Relaxed crystal structures

Cs8PtAu6 (Fm-3m), relaxed in r2SCAN:
{"group": "Fm-3m", "cell": {"a": 14.572}, "sites": [["Pt", "4a", 0, 0, 0], ["Au", "24d", 0, 0.25, 0.25], ["Cs", "8c", 0.25, 0.25, 0.25], ["Cs", "24e", 0.2274, 0, 0]]}

Cs15NaAu16 (Fm-3m), relaxed in r2SCAN:
{"group": "Fm-3m", "cell": {"a": 16.929}, "sites": [["Cs", "4a", 0, 0, 0], ["Cs", "8c", 0.25, 0.25, 0.25], ["Cs", "24d", 0, 0.25, 0.25], ["Cs", "24e", 0.2487, 0, 0], ["Na", "4b", 0.5, 0.5, 0.5], ["Au", "32f", 0.1256, 0.1256, 0.1256], ["Au", "32f", 0.3877, 0.3877, 0.3877]]}

RbAu (P-43n), relaxed in r2SCAN:
{"group": "P-43n", "cell": {"a": 13.249}, "sites": [["Rb", "8e", 0.3384, 0.3384, 0.3384], ["Rb", "24i", 0.3412, 0.1396, 0.0739], ["Au", "8e", 0.0776, 0.0776, 0.0776], ["Au", "24i", 0.0776, 0.3206, 0.4122]]}

CsAu (P-43n), relaxed in r2SCAN:
{"group": "P-43n", "cell": {"a": 13.724}, "sites": [["Cs", "8e", 0.3375, 0.3375, 0.3375], ["Cs", "24i", 0.3408, 0.1401, 0.073], ["Au", "8e", 0.0754, 0.0754, 0.0754], ["Au", "24i", 0.076, 0.3184, 0.4149]]}
